Relaxed structures from a DFT study of N on Si's site at the Lomer edge dislocation in Si (Fd-3m)

They can include metastable forms and reference structures, such as a clean host or a free molecule. Learned potentials proposed many of the starting structures, and made any amorphous part.

The defect in the dipole's cell (NSi559, charge +1), relaxed in r2SCAN:
560
Lattice="19.118 -19.3038 -1.9265 19.1181 19.3038 1.9234 0 0 15.3992" pbc="T T T"
Si 29.313 -4.654 -0.348
Si 19.211 -17.248 0.001
Si 21.221 -15.865 -0.001
Si 17.412 -15.823 0.009
Si 15.894 -11.685 -0.002
Si 19.631 -11.737 -0.001
Si 23.465 -11.738 0.001
Si 12.126 -11.564 0
Si 25.44 -10.378 0.002
Si 10.195 -10.296 0
Si 14.051 -10.296 0
Si 17.782 -10.32 -0.002
Si 21.551 -10.343 -0.002
Si 8.271 -6.474 0
Si 12.108 -6.474 -0.001
Si 15.815 -6.309 -0.002
Si 19.517 -6.193 -0.002
Si 23.384 -6.169 -0.003
Si 27.342 -6.062 -0.019
Si 31.285 -6.063 -0.019
Si 10.191 -5.236 0
Si 6.491 -5.021 0.001
Si 13.891 -5.019 -0.001
Si 17.569 -4.81 -0.002
Si 21.381 -4.804 -0.004
Si 25.278 -4.755 -0.006
Si 33.349 -4.756 -0.006
Si 8.999 -1.241 0
Si 11.378 -1.241 0.001
Si 5.421 -0.761 0.001
Si 14.958 -0.76 -0.001
Si 1.561 -0.704 0.002
Si 18.823 -0.704 0
Si 22.693 -0.664 0.001
Si 35.933 -0.664 0.001
Si 26.561 -0.484 0.033
Si 32.071 -0.484 0.033
Si 29.316 -3.141 1.706
Si 18.849 -18.594 1.923
Si 17.595 -14.477 1.932
Si 21.399 -14.496 1.926
Si 19.54 -13.099 1.928
Si 23.395 -13.135 1.927
Si 15.826 -12.999 1.923
Si 10.191 -9.016 1.924
Si 14.047 -9.012 1.924
Si 17.779 -8.983 1.923
Si 21.55 -8.951 1.923
Si 25.447 -8.938 1.924
Si 29.313 -8.922 1.918
Si 8.261 -7.748 1.926
Si 12.125 -7.747 1.925
Si 15.892 -7.621 1.924
Si 19.624 -7.56 1.923
Si 23.467 -7.568 1.922
Si 27.367 -7.487 1.912
Si 10.189 -3.991 1.925
Si 6.584 -3.72 1.926
Si 13.794 -3.719 1.924
Si 17.374 -3.453 1.922
Si 21.204 -3.432 1.92
Si 25.158 -3.343 1.909
Si 33.47 -3.346 1.91
Si 8.503 -2.474 1.925
Si 11.875 -2.473 1.925
Si 4.989 -2.093 1.925
Si 15.392 -2.091 1.924
Si 19.192 -2.047 1.924
Si 23.053 -2.02 1.92
Si 35.575 -2.022 1.919
Si 27.056 -1.898 1.887
Si 31.575 -1.899 1.886
Si 7.942 1.901 1.926
Si 12.439 1.9 1.925
Si 3.948 2.026 1.927
Si 16.436 2.024 1.926
Si 20.295 2.053 1.926
Si 24.069 2.12 1.947
Si 34.56 2.123 1.945
Si 27.631 2.464 1.914
Si 31.003 2.465 1.914
Si 10.19 3.118 1.926
Si 6.048 3.349 1.925
Si 14.336 3.347 1.926
Si 18.285 3.436 1.927
Si 22.1 3.477 1.938
Si 25.708 3.71 1.924
Si 32.925 3.713 1.921
Si 29.317 3.985 1.921
Si 8.258 7.485 1.925
Si 12.129 7.484 1.925
Si 16.039 7.563 1.928
Si 19.875 7.563 1.927
Si 23.611 7.616 1.925
Si 27.379 7.739 1.924
Si 10.193 8.928 1.923
Si 14.064 8.924 1.928
Si 17.954 8.956 1.926
Si 21.725 8.98 1.926
Si 25.457 9.006 1.925
Si 23.685 12.993 1.925
Si 16.124 13.132 1.924
Si 19.987 13.107 1.926
Si 18.125 14.496 1.923
Si 21.935 14.49 1.924
Si 19.203 -17.253 3.848
Si 21.215 -15.868 3.848
Si 17.391 -15.845 3.847
Si 15.894 -11.684 3.847
Si 19.637 -11.73 3.848
Si 23.471 -11.73 3.85
Si 12.126 -11.563 3.848
Si 10.195 -10.295 3.85
Si 14.051 -10.296 3.849
Si 17.782 -10.32 3.847
Si 21.556 -10.338 3.849
Si 8.27 -6.473 3.85
Si 12.11 -6.472 3.849
Si 15.82 -6.307 3.847
Si 19.527 -6.19 3.846
Si 23.4 -6.161 3.844
Si 27.358 -6.031 3.829
Si 31.269 -6.032 3.829
Si 10.191 -5.236 3.85
Si 13.894 -5.019 3.849
Si 17.577 -4.809 3.847
Si 21.396 -4.802 3.846
Si 25.294 -4.735 3.839
Si 33.333 -4.738 3.84
Si 29.314 -4.555 3.757
Si 8.999 -1.241 3.85
Si 14.965 -0.76 3.848
Si 18.838 -0.706 3.848
Si 22.719 -0.67 3.846
Si 35.908 -0.671 3.846
Si 26.669 -0.562 3.832
Si 31.962 -0.564 3.831
Si 7.545 0.551 3.85
Si 12.835 0.55 3.85
Si 3.606 0.672 3.85
Si 16.779 0.671 3.85
Si 20.66 0.708 3.849
Si 24.534 0.761 3.848
Si 34.098 0.762 3.845
Si 28.126 1.231 3.841
Si 30.509 1.231 3.841
Si 25.611 5.011 3.848
Si 33.017 5.014 3.846
Si 29.315 5.225 3.849
Si 27.396 6.465 3.849
Si 31.235 6.466 3.848
Si 25.455 10.29 3.849
Si 16.04 11.733 3.849
Si 23.613 11.68 3.85
Si 12.141 11.815 3.839
Si 22.125 15.847 3.849
Si 18.301 15.869 3.848
Si 20.313 17.255 3.848
Si 25.448 -10.364 3.85
Si 6.488 -5.021 3.851
Si 11.379 -1.241 3.85
Si 5.414 -0.762 3.85
Si 1.546 -0.708 3.85
Si 10.192 4.578 3.851
Si 6.173 4.745 3.851
Si 14.212 4.744 3.851
Si 18.105 4.805 3.853
Si 21.912 4.823 3.86
Si 8.232 6.042 3.851
Si 12.153 6.04 3.851
Si 16.108 6.166 3.854
Si 19.967 6.201 3.856
Si 23.685 6.302 3.851
Si 17.955 10.348 3.85
Si 21.725 10.317 3.851
Si 14.06 10.363 3.851
Si 19.881 11.739 3.851
Si 18.848 -18.595 5.773
Si 17.594 -14.478 5.762
Si 21.4 -14.496 5.77
Si 19.539 -13.1 5.767
Si 23.396 -13.134 5.771
Si 15.825 -12.999 5.771
Si 10.191 -9.015 5.774
Si 14.048 -9.011 5.773
Si 17.782 -8.981 5.771
Si 21.556 -8.947 5.772
Si 25.456 -8.922 5.772
Si 29.313 -8.916 5.772
Si 8.261 -7.747 5.775
Si 12.125 -7.746 5.774
Si 15.894 -7.62 5.773
Si 19.628 -7.558 5.771
Si 23.473 -7.56 5.772
Si 27.383 -7.462 5.772
Si 10.189 -3.991 5.774
Si 6.583 -3.72 5.775
Si 13.796 -3.719 5.773
Si 17.379 -3.453 5.771
Si 21.212 -3.432 5.771
Si 25.169 -3.345 5.771
Si 33.46 -3.348 5.772
Si 29.315 -3.127 5.772
Si 8.502 -2.474 5.774
Si 11.876 -2.474 5.775
Si 4.986 -2.094 5.775
Si 15.395 -2.092 5.773
Si 19.197 -2.048 5.773
Si 23.063 -2.021 5.772
Si 35.565 -2.023 5.772
Si 27.065 -1.897 5.772
Si 31.566 -1.898 5.772
Si 7.941 1.9 5.774
Si 12.441 1.899 5.774
Si 3.943 2.024 5.774
Si 16.442 2.023 5.774
Si 20.304 2.049 5.773
Si 24.105 2.088 5.773
Si 34.525 2.09 5.771
Si 27.629 2.459 5.772
Si 31.005 2.459 5.772
Si 10.191 3.117 5.775
Si 6.045 3.348 5.774
Si 14.338 3.346 5.775
Si 18.291 3.433 5.775
Si 22.121 3.455 5.775
Si 25.711 3.71 5.774
Si 32.923 3.711 5.77
Si 29.317 3.977 5.772
Si 8.259 7.492 5.774
Si 12.128 7.491 5.775
Si 16.034 7.571 5.777
Si 19.869 7.571 5.775
Si 23.613 7.616 5.774
Si 27.38 7.74 5.772
Si 10.193 8.938 5.772
Si 14.058 8.938 5.777
Si 17.949 8.962 5.776
Si 21.725 8.98 5.776
Si 25.458 9.007 5.774
Si 23.68 12.994 5.774
Si 16.108 13.139 5.772
Si 19.976 13.11 5.774
Si 18.111 14.498 5.773
Si 21.927 14.49 5.774
Si 19.21 -17.249 7.694
Si 21.22 -15.866 7.694
Si 17.412 -15.824 7.685
Si 15.895 -11.685 7.695
Si 19.632 -11.736 7.694
Si 23.47 -11.73 7.693
Si 12.126 -11.564 7.696
Si 25.447 -10.364 7.694
Si 10.195 -10.296 7.698
Si 14.051 -10.297 7.697
Si 17.783 -10.32 7.695
Si 21.553 -10.342 7.694
Si 8.27 -6.473 7.699
Si 12.11 -6.473 7.698
Si 15.82 -6.307 7.697
Si 19.527 -6.19 7.696
Si 23.4 -6.161 7.699
Si 27.358 -6.031 7.716
Si 31.269 -6.032 7.716
Si 10.191 -5.236 7.699
Si 6.488 -5.021 7.7
Si 13.894 -5.019 7.698
Si 17.577 -4.81 7.697
Si 21.396 -4.802 7.697
Si 25.294 -4.735 7.704
Si 33.333 -4.737 7.705
Si 8.999 -1.241 7.699
Si 11.379 -1.241 7.699
Si 5.414 -0.762 7.699
Si 14.965 -0.761 7.697
Si 1.546 -0.708 7.699
Si 18.838 -0.707 7.697
Si 22.719 -0.67 7.697
Si 35.907 -0.672 7.697
Si 26.67 -0.563 7.712
Si 31.962 -0.564 7.712
Si 12.835 0.55 7.699
Si 7.545 0.551 7.699
Si 3.606 0.671 7.699
Si 16.779 0.67 7.699
Si 20.66 0.708 7.698
Si 24.535 0.761 7.699
Si 34.098 0.762 7.697
Si 28.126 1.231 7.702
Si 30.509 1.231 7.702
Si 10.192 4.579 7.698
Si 6.173 4.746 7.698
Si 14.212 4.745 7.699
Si 18.105 4.805 7.698
Si 21.912 4.823 7.689
Si 25.611 5.011 7.698
Si 33.017 5.013 7.695
Si 29.314 5.225 7.695
Si 8.232 6.044 7.698
Si 12.152 6.043 7.698
Si 16.108 6.166 7.699
Si 19.968 6.2 7.695
Si 23.685 6.301 7.699
Si 27.396 6.465 7.696
Si 31.235 6.465 7.695
Si 21.722 10.319 7.699
Si 25.454 10.291 7.698
Si 14.05 10.38 7.699
Si 17.95 10.353 7.7
Si 16.033 11.741 7.699
Si 19.877 11.741 7.699
Si 23.611 11.681 7.699
Si 12.124 11.841 7.699
Si 22.12 15.846 7.699
Si 18.293 15.868 7.699
Si 20.307 17.253 7.698
Si 29.314 -4.556 7.787
Si 18.865 -18.59 9.621
Si 17.592 -14.48 9.618
Si 21.4 -14.496 9.619
Si 19.538 -13.102 9.62
Si 23.395 -13.135 9.618
Si 15.827 -12.997 9.621
Si 10.191 -9.017 9.623
Si 14.047 -9.013 9.621
Si 17.779 -8.984 9.62
Si 21.549 -8.953 9.619
Si 25.446 -8.938 9.62
Si 29.313 -8.923 9.626
Si 8.261 -7.749 9.624
Si 12.125 -7.748 9.623
Si 15.891 -7.622 9.621
Si 19.624 -7.561 9.62
Si 23.466 -7.57 9.621
Si 27.367 -7.487 9.632
Si 10.189 -3.992 9.624
Si 6.584 -3.721 9.624
Si 13.794 -3.719 9.622
Si 17.374 -3.454 9.621
Si 21.204 -3.432 9.622
Si 25.158 -3.343 9.634
Si 33.47 -3.346 9.635
Si 8.503 -2.474 9.623
Si 11.875 -2.474 9.624
Si 4.989 -2.093 9.624
Si 15.392 -2.091 9.623
Si 19.192 -2.048 9.623
Si 23.053 -2.021 9.624
Si 35.574 -2.022 9.624
Si 7.942 1.901 9.622
Si 12.439 1.9 9.622
Si 3.948 2.025 9.622
Si 16.436 2.024 9.621
Si 20.296 2.052 9.62
Si 24.069 2.12 9.598
Si 34.56 2.123 9.597
Si 27.631 2.463 9.629
Si 31.002 2.464 9.629
Si 10.19 3.118 9.622
Si 6.048 3.349 9.622
Si 14.335 3.346 9.623
Si 18.286 3.434 9.622
Si 22.1 3.477 9.612
Si 25.708 3.71 9.624
Si 32.925 3.712 9.62
Si 29.317 3.984 9.622
Si 8.258 7.491 9.623
Si 12.128 7.49 9.623
Si 16.035 7.57 9.62
Si 19.873 7.564 9.622
Si 23.611 7.616 9.622
Si 27.379 7.739 9.62
Si 10.193 8.937 9.625
Si 14.058 8.937 9.62
Si 17.953 8.958 9.622
Si 21.724 8.98 9.623
Si 25.457 9.006 9.622
Si 23.68 12.994 9.623
Si 16.108 13.139 9.627
Si 19.977 13.109 9.624
Si 18.111 14.498 9.625
Si 21.927 14.49 9.624
Si 27.056 -1.898 9.657
Si 31.575 -1.899 9.658
Si 29.316 -3.141 9.838
Si 19.211 -17.248 11.547
Si 21.221 -15.864 11.546
Si 17.406 -15.83 11.546
Si 15.895 -11.684 11.546
Si 19.632 -11.737 11.546
Si 23.466 -11.738 11.543
Si 12.127 -11.563 11.547
Si 25.44 -10.378 11.542
Si 10.195 -10.296 11.549
Si 14.051 -10.296 11.548
Si 17.782 -10.32 11.546
Si 21.551 -10.343 11.545
Si 8.271 -6.475 11.548
Si 12.108 -6.474 11.548
Si 15.815 -6.31 11.546
Si 19.517 -6.193 11.545
Si 23.383 -6.17 11.546
Si 10.19 -5.236 11.549
Si 6.491 -5.022 11.549
Si 13.891 -5.02 11.547
Si 17.568 -4.81 11.546
Si 21.381 -4.805 11.547
Si 25.277 -4.756 11.549
Si 8.999 -1.241 11.548
Si 11.378 -1.241 11.548
Si 5.421 -0.761 11.548
Si 14.958 -0.76 11.546
Si 1.56 -0.705 11.547
Si 18.823 -0.704 11.545
Si 22.693 -0.664 11.543
Si 35.933 -0.665 11.542
Si 26.561 -0.484 11.511
Si 32.071 -0.484 11.511
Si 7.549 0.553 11.548
Si 12.832 0.552 11.548
Si 3.614 0.674 11.547
Si 16.77 0.673 11.547
Si 20.644 0.712 11.547
Si 24.472 0.812 11.522
Si 34.159 0.814 11.52
Si 10.192 4.577 11.547
Si 6.173 4.745 11.546
Si 14.212 4.743 11.547
Si 18.105 4.804 11.546
Si 21.915 4.819 11.546
Si 25.608 5.013 11.547
Si 33.02 5.016 11.544
Si 29.314 5.232 11.545
Si 8.232 6.042 11.547
Si 12.153 6.04 11.547
Si 16.108 6.166 11.545
Si 19.969 6.198 11.548
Si 23.683 6.304 11.548
Si 27.394 6.467 11.546
Si 31.237 6.468 11.545
Si 17.956 10.346 11.547
Si 21.725 10.316 11.548
Si 25.455 10.289 11.547
Si 14.061 10.363 11.547
Si 16.04 11.731 11.548
Si 19.881 11.739 11.548
Si 23.613 11.679 11.547
Si 22.125 15.846 11.548
Si 18.301 15.868 11.55
Si 20.313 17.254 11.548
Si 27.342 -6.062 11.563
Si 31.285 -6.063 11.564
Si 33.349 -4.757 11.551
Si 28.121 1.225 11.555
Si 30.513 1.226 11.555
Si 12.141 11.815 11.558
Si 29.313 -4.654 11.892
Si 18.865 -18.589 13.474
Si 17.592 -14.48 13.474
Si 21.4 -14.496 13.472
Si 19.538 -13.102 13.472
Si 23.395 -13.135 13.472
Si 15.827 -12.997 13.472
Si 10.191 -9.017 13.473
Si 14.046 -9.013 13.473
Si 17.778 -8.984 13.471
Si 21.547 -8.954 13.471
Si 25.434 -8.96 13.472
Si 29.312 -8.928 13.472
Si 8.261 -7.748 13.474
Si 12.124 -7.747 13.474
Si 15.891 -7.621 13.472
Si 19.622 -7.56 13.471
Si 23.464 -7.573 13.471
Si 27.342 -7.518 13.472
N 29.311 -4.083 13.472
Si 10.189 -3.993 13.474
Si 6.591 -3.723 13.475
Si 13.786 -3.722 13.472
Si 17.351 -3.457 13.471
Si 21.147 -3.437 13.471
Si 25.019 -3.373 13.471
Si 33.607 -3.373 13.472
Si 8.506 -2.473 13.474
Si 11.871 -2.473 13.474
Si 5.003 -2.092 13.474
Si 15.378 -2.09 13.473
Si 19.158 -2.045 13.473
Si 22.977 -2.022 13.472
Si 35.65 -2.023 13.471
Si 26.651 -1.73 13.472
Si 31.978 -1.729 13.471
Si 7.943 1.901 13.473
Si 12.439 1.9 13.473
Si 3.948 2.026 13.473
Si 16.436 2.023 13.473
Si 20.295 2.053 13.472
Si 24.08 2.112 13.472
Si 34.549 2.116 13.47
Si 27.631 2.472 13.471
Si 31.002 2.473 13.471
Si 10.19 3.118 13.473
Si 6.048 3.349 13.473
Si 14.336 3.346 13.474
Si 18.285 3.436 13.474
Si 22.106 3.469 13.474
Si 25.707 3.715 13.473
Si 32.926 3.717 13.47
Si 29.317 3.991 13.471
Si 8.258 7.485 13.472
Si 12.129 7.484 13.473
Si 16.039 7.563 13.47
Si 19.874 7.563 13.473
Si 23.611 7.616 13.473
Si 27.378 7.739 13.472
Si 10.193 8.928 13.475
Si 14.064 8.924 13.469
Si 17.954 8.956 13.473
Si 21.724 8.98 13.474
Si 25.457 9.006 13.473
Si 23.685 12.992 13.473
Si 16.124 13.131 13.474
Si 19.987 13.106 13.473
Si 18.125 14.496 13.474
Si 21.935 14.49 13.473
Si 7.549 0.553 15.399
Si 12.831 0.552 15.399
Si 3.614 0.675 15.4
Si 16.77 0.673 15.4
Si 20.644 0.713 15.4
Si 24.472 0.812 15.424
Si 34.16 0.814 15.422
Si 28.121 1.225 15.388
Si 30.514 1.226 15.388
Si 10.192 4.577 15.399
Si 6.172 4.744 15.398
Si 14.212 4.742 15.399
Si 18.105 4.804 15.4
Si 21.915 4.819 15.401
Si 25.608 5.013 15.399
Si 33.02 5.016 15.396
Si 29.314 5.232 15.398
Si 8.231 6.04 15.399
Si 12.153 6.039 15.399
Si 16.108 6.165 15.399
Si 19.969 6.198 15.4
Si 23.683 6.304 15.4
Si 27.394 6.467 15.398
Si 31.237 6.468 15.397
Si 14.072 10.343 15.398
Si 17.959 10.345 15.399
Si 21.726 10.316 15.399
Si 25.455 10.289 15.398
Si 16.042 11.728 15.399
Si 19.883 11.74 15.399
Si 23.614 11.68 15.399
Si 12.164 11.785 15.399
Si 22.147 15.844 15.398
Si 18.358 15.864 15.399
Si 20.347 17.258 15.398
